Relaxed point defects in MgCa3S4 (Cmmm)

Each is one defect in a periodic cell, named by the atoms that it adds and removes. Nearby atoms may have rearranged, and its site needn't be the most stable one. Unless it was free, the lattice is the bulk crystal's, which may come from another functional.

S in place of one Mg atom (Ca18Mg5S25, charge +1, atomic moments summing to 0.7 μB), loosely relaxed in r2SCAN:
48
Lattice="-5.5852 3.9459 -7.8928 5.5852 3.9459 -7.8928 0 -7.8917 -7.8928" pbc="T T T"
S -0.013 1.908 -21.666
Mg 0 0.06 -19.763
Ca -0.003 3.865 -19.796
Ca -2.801 -1.989 -17.755
Ca 2.798 -1.91 -17.849
S 0.024 -1.893 -17.728
S 0.001 1.878 -17.746
Ca -0.131 -3.935 -15.799
S -2.718 -0.013 -15.791
Mg -0.001 -0.045 -15.792
S 2.721 -0.039 -15.79
Ca -0.006 3.833 -15.665
S 0.029 -1.88 -13.857
Ca -2.825 -1.989 -13.846
Ca 2.833 -1.952 -13.783
S -0.001 1.793 -13.753
Ca -2.805 1.942 -13.802
Ca 2.802 1.95 -13.81
S -0.007 5.875 -13.665
S 2.889 -3.952 -11.861
S -2.895 -3.918 -11.87
Ca 0.001 -3.872 -11.894
S -2.751 0.001 -11.81
Mg -0.035 -0.028 -11.838
S 2.734 -0.024 -11.833
S -2.924 3.893 -11.803
Ca -0.005 3.882 -11.78
S 2.907 3.913 -11.814
S -0.008 -5.927 -10.048
Ca -2.792 -1.986 -9.856
Ca 2.797 -2 -9.853
S 0.002 -1.846 -9.871
Ca 2.698 1.87 -9.918
S -0.008 1.845 -9.831
Ca -2.766 1.964 -9.813
S 5.501 2.223 -9.664
S 5.216 3.655 -8.172
S 3.142 3.868 -7.958
Ca 0 -3.979 -7.916
S -2.738 -0.019 -7.877
Mg -0.005 -0.035 -7.889
S 2.728 -0.004 -7.882
S -2.817 3.923 -7.907
S 0.025 1.906 -5.991
S -0.002 -1.864 -5.898
Ca -2.825 1.978 -5.927
Ca 2.822 1.889 -5.839
Mg -0.008 0.189 -4.097

S in place of one Mg atom (Ca18Mg5S25, charge -3, atomic moments summing to 0.7 μB), relaxed in r2SCAN:
48
Lattice="-5.5852 3.9459 -7.8928 5.5852 3.9459 -7.8928 0 -7.8917 -7.8928" pbc="T T T"
S 0.07 1.849 -20.969
Mg 0.021 -0.212 -19.672
Ca -0.002 4.028 -19.614
Ca -2.895 -2.053 -17.724
S 0.022 -1.872 -17.737
Ca 3.055 -2.103 -17.619
S -0.01 1.895 -17.537
S -2.735 -0.017 -15.799
Mg 0.036 -0.01 -15.786
S 2.694 0.034 -15.798
Ca -0.003 4.037 -15.744
Ca 3.07 -2.102 -13.964
Ca -2.943 -2.068 -13.877
S 0.006 -1.795 -13.889
Ca -2.777 1.931 -13.826
S 0 1.864 -13.783
Ca 2.78 1.945 -13.818
S -0.003 5.861 -13.644
Ca 0.023 -3.826 -12.048
S -2.687 -0.019 -11.862
Mg 0.002 -0.009 -11.898
S 2.705 -0.045 -11.884
S -2.836 3.875 -11.86
S -2.803 -4.023 -11.806
S 2.878 -3.99 -11.846
Ca 0.018 3.897 -11.774
S 2.87 3.894 -11.841
S 0.077 -5.899 -10.493
Ca -2.839 -2.005 -9.916
Ca 2.829 -2.01 -9.913
S -0.001 -1.849 -9.937
S -0.017 1.781 -9.913
Ca 2.805 1.936 -9.868
Ca -2.836 1.962 -9.857
Ca 0.003 -3.885 -8.004
S 2.716 -0.053 -7.909
S -2.721 -0.037 -7.91
Mg -0.01 0.023 -7.946
S 2.549 3.769 -7.902
S -2.694 3.858 -7.901
Ca -0.051 3.917 -7.926
S -0.228 -6.46 -7.8
S -0.018 1.775 -6.054
S 0.001 -1.9 -5.955
Ca 2.794 1.936 -5.919
Ca -2.816 1.957 -5.916
Mg 0.002 -0.038 -4.018
S -0.011 -1.903 -2.023

Ca in place of one S atom (Ca19Mg6S23, charge +2), loosely relaxed in r2SCAN:
48
Lattice="-5.5852 3.9459 -7.8928 5.5852 3.9459 -7.8928 0 -7.8917 -7.8928" pbc="T T T"
Ca 0.022 0.438 -21.784
Mg -0.012 -0.049 -18.852
Ca -2.8 -1.922 -17.769
Ca 2.798 -1.91 -17.779
S -0.001 1.969 -17.607
S -0.001 -2.02 -17.549
S -2.684 0.065 -15.835
S 2.682 0.068 -15.837
S -3.276 -3.87 -15.726
S 3.252 -3.871 -15.728
Ca 0.002 3.955 -15.75
Mg 0.005 0.106 -15.593
S 0.01 -1.874 -13.843
Ca -2.744 -1.78 -13.835
Ca 2.769 -1.775 -13.835
Ca -2.795 2.017 -13.811
Ca 2.8 2.02 -13.812
S 0.002 1.855 -13.734
S 0.003 5.695 -13.683
S -3.218 -3.852 -11.923
S 3.194 -3.854 -11.916
Ca 0.025 -3.818 -11.909
S -2.685 0.056 -11.833
Mg 0.002 0.063 -11.779
S 2.686 0.056 -11.831
S -2.922 3.967 -11.79
S 2.925 3.969 -11.791
Ca 0.001 3.845 -11.738
S -0.001 -5.806 -10.079
Ca -2.791 -1.892 -9.873
S 0.002 -1.852 -9.922
Ca 2.792 -1.889 -9.866
Ca -2.802 1.974 -9.853
Ca 2.805 1.971 -9.859
S 0.003 1.885 -9.766
Ca -0.001 -3.881 -7.895
S -2.695 0.041 -7.888
Mg 0.002 0.007 -7.917
S 2.699 0.041 -7.885
Ca 0.035 3.895 -7.829
S 0.002 -1.805 -5.998
Ca -2.818 1.934 -5.894
Ca 2.832 1.933 -5.89
S 0.008 1.96 -5.92
Mg 0.004 0.009 -4.222
Ca 0.001 -4.006 -4.099
S 0.003 -2.025 -2.184
Mg -0.014 0.014 -1.033

Ca in place of one S atom (Ca19Mg6S23, charge +4), loosely relaxed in r2SCAN:
48
Lattice="-5.5852 3.9459 -7.8928 5.5852 3.9459 -7.8928 0 -7.8917 -7.8928" pbc="T T T"
Ca -0.008 0.205 -21.757
Mg -0.016 -0.075 -18.782
Ca -2.802 -1.921 -17.762
Ca 2.792 -1.896 -17.789
S -0.003 1.97 -17.595
S -0.005 -2.034 -17.504
S -2.759 0.051 -15.818
S 2.766 0.057 -15.822
S -3.403 -3.803 -15.681
S 3.34 -3.814 -15.689
Ca 0.005 3.914 -15.732
Mg 0.009 0.105 -15.598
S 0.01 -1.895 -13.871
Ca 2.639 -1.793 -13.85
Ca -2.623 -1.812 -13.848
Ca -2.792 2.023 -13.809
Ca 2.796 2.03 -13.807
S 0.003 1.804 -13.726
S -0.001 5.569 -13.659
S -3.358 -3.799 -11.975
Ca 0.05 -3.83 -11.952
S 3.314 -3.809 -11.972
S -2.771 0.035 -11.868
S 2.789 0.032 -11.869
Mg 0.007 0.103 -11.795
S -2.957 3.965 -11.767
S 2.963 3.971 -11.771
Ca 0.003 3.801 -11.696
S -0.008 -5.709 -10.059
S 0.003 -1.78 -10.046
Ca -2.807 -1.881 -9.886
Ca 2.809 -1.88 -9.876
Ca 2.811 1.966 -9.851
S 0.004 1.863 -9.767
Ca -2.806 1.975 -9.836
Ca 0.005 -3.655 -8.128
S -2.667 0.032 -7.888
Mg 0.004 0.04 -7.913
S 2.677 0.032 -7.889
Ca 0.089 3.849 -7.837
S 0.002 -1.91 -5.99
Ca -2.824 1.912 -5.893
S 0.002 1.94 -5.912
Ca 2.828 1.891 -5.885
Mg 0.004 -0.026 -4.251
Ca 0.011 -3.857 -3.908
S 0 -1.996 -2.083
Mg -0.021 0.093 -1.077

Ca in place of one S atom (Ca19Mg6S23, charge -2), loosely relaxed in r2SCAN:
48
Lattice="-5.5852 3.9459 -7.8928 5.5852 3.9459 -7.8928 0 -7.8917 -7.8928" pbc="T T T"
Ca 0.001 3.814 -19.766
Mg -0.463 0.247 -19.123
Ca 2.673 -1.871 -17.874
Ca -2.943 -2.007 -17.693
S -0.095 -1.804 -17.701
S -0.026 1.961 -17.435
Ca 0.017 -3.905 -15.787
S 2.748 -0.008 -15.818
S -2.714 0.063 -15.823
S -2.732 -3.925 -15.685
Mg 0.099 0.079 -15.679
Ca -0.011 4.028 -15.718
Ca -4.791 -3.464 -13.879
Ca 3.15 -2.042 -13.814
S 0.218 -1.769 -13.841
Ca -2.439 -1.685 -13.824
Ca 2.809 1.932 -13.82
Ca -2.826 1.996 -13.802
S -0.004 1.862 -13.736
S -0.004 5.845 -13.704
S -2.809 -3.837 -11.964
Ca -0.002 -3.815 -11.943
S 2.699 -3.993 -11.762
S 2.733 -0.017 -11.84
S -2.698 0.06 -11.785
Mg 0.069 0.06 -11.771
Ca -0.037 3.912 -11.783
S 2.83 3.912 -11.834
S -2.899 3.958 -11.819
S -0.148 -5.912 -10.275
Ca -2.814 -1.955 -9.875
S -0.022 -1.84 -9.855
Ca 2.753 1.933 -9.89
Ca 2.733 -1.903 -9.836
S -0.025 1.864 -9.85
Ca -2.811 2.013 -9.817
Mg 5.106 4.215 -8.628
S 2.732 3.927 -7.991
Ca -0.008 -4.072 -7.906
S -2.729 -0.008 -7.897
Mg -0.003 0.007 -7.893
S 2.696 0.027 -7.869
S 0.034 1.87 -6
S -0.007 -1.838 -5.947
Ca -2.696 1.871 -5.905
Ca 2.798 1.993 -5.908
Mg -0.007 0.009 -4.112
S -0.029 -1.842 -2.051

Ca in place of one S atom (Ca19Mg6S23, charge +3, atomic moments summing to 0.2 μB), loosely relaxed in r2SCAN:
48
Lattice="-5.5852 3.9459 -7.8928 5.5852 3.9459 -7.8928 0 -7.8917 -7.8928" pbc="T T T"
Ca 0.007 0.354 -21.768
Mg -0.009 -0.077 -18.812
Ca -2.8 -1.922 -17.766
Ca 2.797 -1.909 -17.777
S -0.001 1.971 -17.613
S -0.002 -2.033 -17.519
S -2.713 0.06 -15.829
S 2.715 0.064 -15.831
S -3.342 -3.84 -15.706
S 3.316 -3.844 -15.709
Ca 0.002 3.941 -15.743
Mg 0.004 0.104 -15.589
S 0.008 -1.889 -13.849
Ca -2.689 -1.791 -13.84
Ca 2.707 -1.784 -13.841
Ca -2.79 2.026 -13.813
Ca 2.796 2.029 -13.813
S 0.002 1.835 -13.729
S 0.001 5.65 -13.675
S -3.287 -3.826 -11.943
Ca 0.027 -3.823 -11.918
S 3.266 -3.831 -11.938
S -2.722 0.05 -11.85
S 2.726 0.05 -11.85
Mg 0.003 0.074 -11.787
S -2.941 3.968 -11.78
S 2.944 3.97 -11.781
Ca 0.001 3.832 -11.725
S -0.003 -5.757 -10.054
S 0.002 -1.824 -9.966
Ca -2.798 -1.883 -9.876
Ca 2.8 -1.88 -9.87
Ca 2.812 1.967 -9.857
S 0.003 1.875 -9.767
Ca -2.807 1.973 -9.85
Ca 0 -3.782 -7.992
S -2.685 0.043 -7.888
Mg 0.002 0.011 -7.922
S 2.69 0.043 -7.886
Ca 0.045 3.87 -7.828
S 0.003 -1.846 -5.998
Ca -2.829 1.924 -5.89
Ca 2.838 1.918 -5.886
S 0.004 1.954 -5.909
Mg 0.003 -0.012 -4.244
Ca 0.002 -3.953 -4.035
S 0.002 -2.025 -2.16
Mg -0.009 0.032 -1.067

Ca in place of one S atom (Ca19Mg6S23, charge +1, atomic moments summing to 0.4 μB), loosely relaxed in r2SCAN:
48
Lattice="-5.5852 3.9459 -7.8928 5.5852 3.9459 -7.8928 0 -7.8917 -7.8928" pbc="T T T"
Ca 0.008 0.443 -21.789
Mg -0.001 -0.025 -18.959
Ca -2.797 -1.914 -17.771
Ca 2.799 -1.914 -17.77
S 0.002 -1.977 -17.579
S 0 1.949 -17.597
S -2.684 0.065 -15.821
S 2.69 0.065 -15.822
Ca 0.003 3.961 -15.756
Ca 0 -3.972 -15.719
S -3.12 -3.874 -15.741
S 3.123 -3.874 -15.738
Mg 0.005 0.086 -15.621
S 0.004 -1.854 -13.821
Ca -2.716 -1.811 -13.832
Ca 2.725 -1.809 -13.83
Ca -2.793 2.021 -13.81
Ca 2.796 2.022 -13.81
S 0.001 1.85 -13.75
S 0.001 5.706 -13.713
S -3.075 -3.863 -11.908
S 3.067 -3.867 -11.907
Ca 0.007 -3.833 -11.895
S -2.681 0.051 -11.833
Mg 0.002 0.057 -11.788
S 2.686 0.053 -11.83
Ca 0.004 3.869 -11.766
S -2.906 3.971 -11.798
S 2.913 3.971 -11.8
S 0.001 -5.851 -10.061
Ca -2.784 -1.906 -9.872
Ca 2.785 -1.906 -9.871
S 0.001 -1.836 -9.908
Ca -2.799 1.981 -9.857
Ca 2.804 1.983 -9.856
S 0.003 1.893 -9.783
Ca 0.004 -3.889 -7.904
S -2.698 0.037 -7.892
Mg 0.003 0.012 -7.912
S 2.704 0.037 -7.893
S 0.002 -1.796 -5.991
S 0.001 1.936 -5.921
Ca -2.819 1.953 -5.9
Ca 2.823 1.952 -5.901
Mg 0.004 0.005 -4.186
Ca 0.002 -4.005 -4.066
S 0.004 -1.991 -2.172
Mg -0.001 0.001 -0.915

Ca in place of one S atom (Ca19Mg6S23, charge -1, atomic moments summing to 0.4 μB), relaxed in r2SCAN:
48
Lattice="-5.5852 3.9459 -7.8928 5.5852 3.9459 -7.8928 0 -7.8917 -7.8928" pbc="T T T"
Mg -0.465 0.101 -19.078
Ca 2.697 -1.869 -17.854
Ca -2.893 -1.984 -17.704
S -0.068 -1.869 -17.667
S -0.012 1.939 -17.547
Ca -0.013 -3.937 -15.76
S 2.739 0.014 -15.814
S -2.676 0.086 -15.829
S -2.795 -3.886 -15.695
Mg 0.092 0.076 -15.688
Ca -0.012 3.998 -15.74
Ca -4.873 -3.436 -13.866
Ca 2.973 -2.006 -13.834
S 0.192 -1.793 -13.827
Ca -2.444 -1.68 -13.816
S 0.008 1.862 -13.757
Ca -2.803 2.024 -13.802
Ca 2.806 1.969 -13.82
S 0.007 5.828 -13.72
S -2.836 -3.832 -11.95
Ca -0.029 -3.834 -11.903
Ca -5.55 -0.097 -11.932
S 2.732 -0.009 -11.862
S 2.711 -3.955 -11.77
S -2.668 0.084 -11.783
Mg 0.058 0.062 -11.788
Ca -0.024 3.902 -11.79
S 2.857 3.941 -11.827
S -2.896 3.975 -11.812
S -0.091 -5.933 -10.123
Ca -2.783 -1.94 -9.874
S -0.009 -1.823 -9.862
Ca 2.746 1.93 -9.914
Ca 2.735 -1.889 -9.836
S -0.023 1.861 -9.833
Ca -2.819 2.023 -9.821
Mg 5.117 4.032 -8.647
S 2.732 3.945 -7.995
Ca 0.026 -3.991 -7.887
S -2.729 0.011 -7.9
Mg -0.007 0.009 -7.887
S 2.701 0.046 -7.88
S 0.001 -1.823 -5.959
S 0.028 1.882 -5.953
Ca -2.726 1.895 -5.909
Ca 2.821 1.997 -5.909
Mg 0.012 0.001 -4.109
S -0.032 -1.907 -2.1

Mg in place of one S atom (Ca18Mg7S23, charge +2), loosely relaxed in r2SCAN:
48
Lattice="-5.5852 3.9459 -7.8928 5.5852 3.9459 -7.8928 0 -7.8917 -7.8928" pbc="T T T"
Mg 0.54 0.562 -21.749
Mg -0.167 -0.085 -19.104
Ca 2.744 -1.915 -17.797
Ca -2.863 -1.945 -17.736
S -0.052 -1.951 -17.596
S -0.017 1.912 -17.65
S 2.75 0.02 -15.802
S -2.716 0.054 -15.793
S -3.203 -3.863 -15.697
Mg 0.051 0.071 -15.677
Ca -0.008 3.988 -15.737
Ca 2.888 -1.952 -13.836
S 0.107 -1.863 -13.829
Ca -2.559 -1.77 -13.817
S -0.001 1.877 -13.771
Ca -2.8 2.027 -13.804
Ca 2.794 1.996 -13.818
S -0.009 6.017 -13.689
Ca 0.028 -3.865 -11.881
S -3.104 -3.843 -11.93
Ca -5.562 -0.048 -11.888
S 2.753 -0.004 -11.873
S 2.92 -3.907 -11.809
S -2.705 0.047 -11.831
Mg 0.039 0.062 -11.799
Ca -0.009 3.927 -11.799
S -2.909 3.981 -11.806
S 2.891 3.961 -11.823
S -0.059 -5.882 -10.001
Ca -2.807 -1.92 -9.862
S -0.016 -1.827 -9.905
Ca 2.765 1.946 -9.902
Ca -2.813 1.992 -9.856
Ca 2.772 -1.904 -9.848
S -0.022 1.895 -9.828
Ca 0.011 -3.871 -7.959
S -2.725 0.036 -7.892
Mg -0.005 0.026 -7.919
S 2.71 0.047 -7.876
Ca 0.081 3.909 -7.86
S 2.981 3.966 -7.935
S -0.003 -1.875 -5.969
Ca -2.795 1.936 -5.901
S -0.008 1.918 -5.933
Ca 2.808 1.997 -5.899
Mg -0.005 -0.016 -4.162
S -0.017 -1.964 -2.12
Mg -0.158 -0.006 -0.773

Mg in place of one S atom (Ca18Mg7S23, charge +4), loosely relaxed in r2SCAN:
48
Lattice="-5.5852 3.9459 -7.8928 5.5852 3.9459 -7.8928 0 -7.8917 -7.8928" pbc="T T T"
Mg -0.11 -0.089 -21.982
Mg 0.081 -0.098 -18.929
Ca -2.784 -1.878 -17.786
Ca 2.819 -1.903 -17.756
S 0.017 1.927 -17.615
S 0.015 -2.013 -17.514
S -2.759 0.046 -15.811
S 2.776 0.045 -15.794
Ca 0.003 3.896 -15.716
S -3.526 -3.79 -15.579
S 3.489 -3.802 -15.635
Mg 0.002 0.087 -15.638
S -0.013 -1.884 -13.879
Ca -2.686 -1.808 -13.818
Ca 2.654 -1.82 -13.827
Ca -2.791 2.011 -13.795
Ca 2.794 2.015 -13.79
S 0 1.801 -13.717
S 0.005 5.578 -13.601
Ca -0.123 -3.809 -11.964
S 3.415 -3.8 -12.026
S -3.196 -3.831 -11.94
S -2.779 0.032 -11.842
S 2.768 0.029 -11.85
Mg 0 0.081 -11.796
Ca 5.578 0.059 -11.79
Ca 0.006 3.789 -11.674
S -2.967 3.958 -11.737
S 2.969 3.952 -11.736
S 0.02 -5.68 -10.084
S 0.013 -1.785 -10.023
Ca -2.795 -1.889 -9.851
Ca 2.824 -1.9 -9.879
Ca -2.827 1.95 -9.823
Ca 2.813 1.948 -9.824
S -0.007 1.875 -9.739
Ca 0.009 -3.676 -8.108
S -2.678 0.032 -7.859
Mg 0.002 0.027 -7.913
S 2.688 0.024 -7.867
Ca -0.055 3.873 -7.82
S 0.003 -1.917 -5.976
S -0.004 1.938 -5.923
Ca 2.814 1.891 -5.859
Ca -2.839 1.897 -5.849
Mg -0.003 -0.038 -4.27
S -0.003 -2.019 -2.068
Mg 0.008 0.119 -1.139

Mg in place of one S atom (Ca18Mg7S23, charge -2), relaxed in r2SCAN:
48
Lattice="-5.5852 3.9459 -7.8928 5.5852 3.9459 -7.8928 0 -7.8917 -7.8928" pbc="T T T"
Mg -0.212 1.019 -21.772
Ca -0.051 3.822 -19.743
Mg 0.177 0.124 -19.236
Ca 2.852 -1.989 -17.755
Ca -2.761 -1.944 -17.817
S 0.034 -1.829 -17.715
S -0.005 1.932 -17.502
Ca 0.03 -3.929 -15.794
S 2.834 -3.911 -15.754
S -2.752 -0.017 -15.795
S 2.673 0.007 -15.813
Mg -0.04 0.051 -15.691
Ca 0.006 4.028 -15.718
Ca -2.905 -2.023 -13.846
S -0.101 -1.81 -13.817
Ca 2.617 -1.842 -13.789
Ca -2.808 1.959 -13.824
Ca 2.826 1.957 -13.808
S 0.006 6.043 -13.758
S -0.002 1.868 -13.749
Ca 0.001 -3.886 -11.9
S -2.753 -0.029 -11.869
S -2.856 3.938 -11.872
S -2.765 -3.955 -11.771
S 2.814 -3.896 -11.832
Mg -0.035 0.033 -11.78
S 2.671 0.026 -11.779
S 2.867 3.944 -11.849
Ca 0.004 3.971 -11.831
S 0.036 -5.997 -10.146
Ca -2.738 1.935 -9.914
S 0.023 1.858 -9.879
Ca -2.782 -1.946 -9.84
S -0.002 -1.854 -9.838
Ca 2.775 -1.95 -9.833
Ca 2.802 2.004 -9.843
S -2.713 3.903 -8.019
Ca -0.04 -4.046 -7.904
S -2.713 0.02 -7.878
Mg 0.008 0.006 -7.906
S 2.719 0.029 -7.869
S 0.003 1.889 -5.99
S 0.006 -1.845 -5.94
Ca -2.809 2.012 -5.919
Ca 2.805 2.011 -5.907
Mg 0.005 0.027 -4.103
S 0.031 -1.878 -2.047
Mg 0.32 0.107 -0.574

Mg in place of one S atom (Ca18Mg7S23, charge +3, atomic moments summing to 0.2 μB), loosely relaxed in r2SCAN:
48
Lattice="-5.5852 3.9459 -7.8928 5.5852 3.9459 -7.8928 0 -7.8917 -7.8928" pbc="T T T"
Mg 0.683 0.247 -21.721
Mg -0.193 -0.083 -19.001
Ca 2.731 -1.91 -17.802
Ca -2.867 -1.942 -17.741
S -0.021 1.935 -17.652
S -0.058 -1.968 -17.56
S 3.035 -3.896 -15.796
S 2.753 0.026 -15.816
S -2.749 0.061 -15.808
S -3.29 -3.836 -15.674
Mg 0.05 0.086 -15.657
Ca -0.013 3.967 -15.739
S 0.104 -1.867 -13.838
Ca 2.842 -1.918 -13.837
Ca -2.546 -1.745 -13.834
S -0.002 1.862 -13.763
Ca -2.803 2.036 -13.811
Ca 2.792 1.999 -13.821
S -0.006 5.883 -13.689
S -3.226 -3.82 -11.969
Ca 0.071 -3.854 -11.904
S 2.768 0.009 -11.878
S 2.983 -3.885 -11.834
S -2.741 0.055 -11.842
Mg 0.036 0.075 -11.809
Ca -0.016 3.894 -11.767
S -2.921 3.978 -11.795
S 2.902 3.954 -11.806
S -0.068 -5.828 -10.009
S -0.021 -1.802 -9.96
Ca -2.816 -1.904 -9.877
Ca 2.773 -1.88 -9.853
Ca 2.772 1.949 -9.887
S -0.019 1.888 -9.814
Ca -2.814 1.996 -9.849
Ca -0.003 -3.763 -8.032
S -2.714 0.029 -7.903
Mg 0.002 0.031 -7.923
S 2.696 0.052 -7.878
Ca 0.119 3.894 -7.853
S -0.005 -1.876 -5.971
Ca -2.751 1.867 -5.9
S 0.007 1.924 -5.923
Ca 2.826 1.981 -5.894
Mg 0.006 -0.008 -4.16
Ca 0.011 -3.916 -3.955
S -0.014 -1.955 -2.104
Mg -0.176 0.033 -0.834

Mg in place of one S atom (Ca18Mg7S23, charge -1, atomic moments summing to 0.3 μB), loosely relaxed in r2SCAN:
48
Lattice="-5.5852 3.9459 -7.8928 5.5852 3.9459 -7.8928 0 -7.8917 -7.8928" pbc="T T T"
Mg -0.202 1.015 -21.762
Mg 0.208 0.11 -19.243
Ca -2.766 -1.929 -17.813
Ca 2.857 -1.984 -17.739
S 0.032 -1.847 -17.707
S -0.008 1.931 -17.5
Ca 0.027 -3.928 -15.778
S 2.827 -3.918 -15.761
S -2.757 -0.017 -15.774
S 2.669 0.026 -15.803
Mg -0.045 0.058 -15.686
Ca 0.001 4.039 -15.716
Ca -2.889 -2.051 -13.837
S -0.099 -1.813 -13.82
Ca 2.615 -1.848 -13.797
S -0.006 1.878 -13.76
Ca -2.806 1.97 -13.817
Ca 2.81 1.974 -13.803
S 0.004 6.059 -13.752
Ca 0.018 -3.869 -11.893
Ca 5.53 -0.133 -11.861
S -2.753 -0.039 -11.874
S -2.852 3.95 -11.864
S -2.744 -3.973 -11.762
S 2.821 -3.898 -11.845
Mg -0.029 0.045 -11.797
S 2.667 0.028 -11.788
Ca 0.006 3.976 -11.842
S 2.864 3.958 -11.846
S 0.042 -6.007 -10.156
Ca -2.75 1.934 -9.923
S 0.017 1.862 -9.883
Ca 2.773 -1.964 -9.837
Ca -2.779 -1.949 -9.843
S -0.007 -1.841 -9.848
Ca 2.801 2.004 -9.846
S -2.721 3.895 -8.022
Ca -0.049 -4.046 -7.921
S -2.716 0.021 -7.881
Mg 0.007 0.015 -7.89
S 2.72 0.025 -7.877
S 0.004 1.88 -5.977
S 0.002 -1.858 -5.942
Ca -2.804 2.013 -5.922
Ca 2.808 2.014 -5.912
Mg 0.008 0.02 -4.103
S 0.025 -1.892 -2.043
Mg 0.307 0.104 -0.571

One S vacancy (Ca36Mg12S47, charge +2), relaxed in r2SCAN:
95
Lattice="11.1704 -7.8917 0 -11.1704 -7.8917 0 0 -7.8917 -11.8393" pbc="T T T"
S -2.802 -19.741 -11.813
S 2.802 -19.741 -11.813
S -8.538 -15.752 -11.807
S 8.538 -15.752 -11.808
Ca 0 -11.857 -11.837
S -5.589 -17.871 -9.864
S 5.59 -17.871 -9.864
Ca -2.792 -17.745 -9.863
S 0.001 -17.695 -9.864
Ca 2.793 -17.744 -9.863
S 0.001 -13.93 -9.864
Ca -8.21 -13.794 -9.863
Ca -2.775 -13.814 -9.865
Ca 2.777 -13.814 -9.865
Ca 8.212 -13.794 -9.863
S -5.548 -13.698 -9.864
S 5.549 -13.698 -9.864
Ca -2.786 -9.865 -9.865
Ca 2.788 -9.865 -9.865
S 0.001 -9.658 -9.863
Ca -5.569 -15.793 -7.885
S -2.708 -15.785 -7.886
S 2.708 -15.785 -7.886
Ca 5.57 -15.793 -7.885
Mg 0 -15.75 -7.878
S -8.368 -11.85 -7.916
Ca 0 -11.857 -7.891
S 8.369 -11.85 -7.916
Mg -5.546 -11.825 -7.88
S -2.847 -11.83 -7.893
S 2.847 -11.83 -7.893
Mg 5.546 -11.825 -7.88
S -2.634 -7.861 -7.92
S 2.635 -7.86 -7.92
Ca 0 -19.528 -7.728
Mg 0 -8.138 -7.628
S 0.001 -6.029 -6.009
S 0.001 -17.595 -5.864
S 0.001 -13.921 -5.906
Ca -8.378 -13.802 -5.923
Ca -2.798 -13.807 -5.916
Ca 2.8 -13.807 -5.915
Ca 8.379 -13.802 -5.923
S -5.592 -13.694 -5.938
S 5.594 -13.694 -5.937
S -5.585 -9.975 -5.928
S 5.586 -9.975 -5.928
Ca -8.364 -9.854 -5.904
Ca -2.806 -9.871 -5.912
Ca 2.807 -9.871 -5.912
Ca 8.365 -9.854 -5.904
S 0.001 -9.824 -5.85
Mg 0 -15.766 -3.97
S -8.303 -11.838 -3.952
S 8.304 -11.837 -3.952
S -2.712 -7.884 -3.961
S 2.712 -7.884 -3.961
Ca 0 -3.988 -3.956
S -2.712 -15.775 -3.932
S 2.712 -15.775 -3.932
Ca 0 -11.882 -3.936
Mg -5.585 -11.845 -3.946
S -2.869 -11.837 -3.937
S 2.869 -11.837 -3.937
Mg 5.585 -11.845 -3.946
Ca -5.585 -7.876 -3.945
Mg 0 -7.879 -3.923
Ca 5.585 -7.876 -3.945
Ca -2.792 -13.804 -1.967
Ca 2.793 -13.804 -1.967
S -5.587 -9.974 -1.963
S 5.588 -9.975 -1.963
Ca -8.366 -9.869 -1.979
Ca -2.807 -9.852 -1.985
Ca 2.808 -9.851 -1.985
Ca 8.368 -9.869 -1.979
S 0.001 -9.703 -2.03
S 0.001 -6.026 -1.985
Ca -2.798 -5.916 -1.976
Ca 2.8 -5.916 -1.976
S -5.592 -5.802 -1.954
S 5.593 -5.801 -1.954
S 0.001 -1.936 -2.038
S 0.001 -13.918 -1.88
Mg 0 -0.253 -0.258
Ca 0 -11.631 -0.164
Ca -5.57 -7.901 -0.005
S -2.708 -7.893 -0.003
S 2.708 -7.893 -0.003
Ca 5.57 -7.9 -0.006
Mg 0 -7.847 -0.014
Mg -5.549 -3.934 -0.01
S -2.847 -3.938 0.001
S 2.848 -3.938 0.001
Mg 5.549 -3.934 -0.01
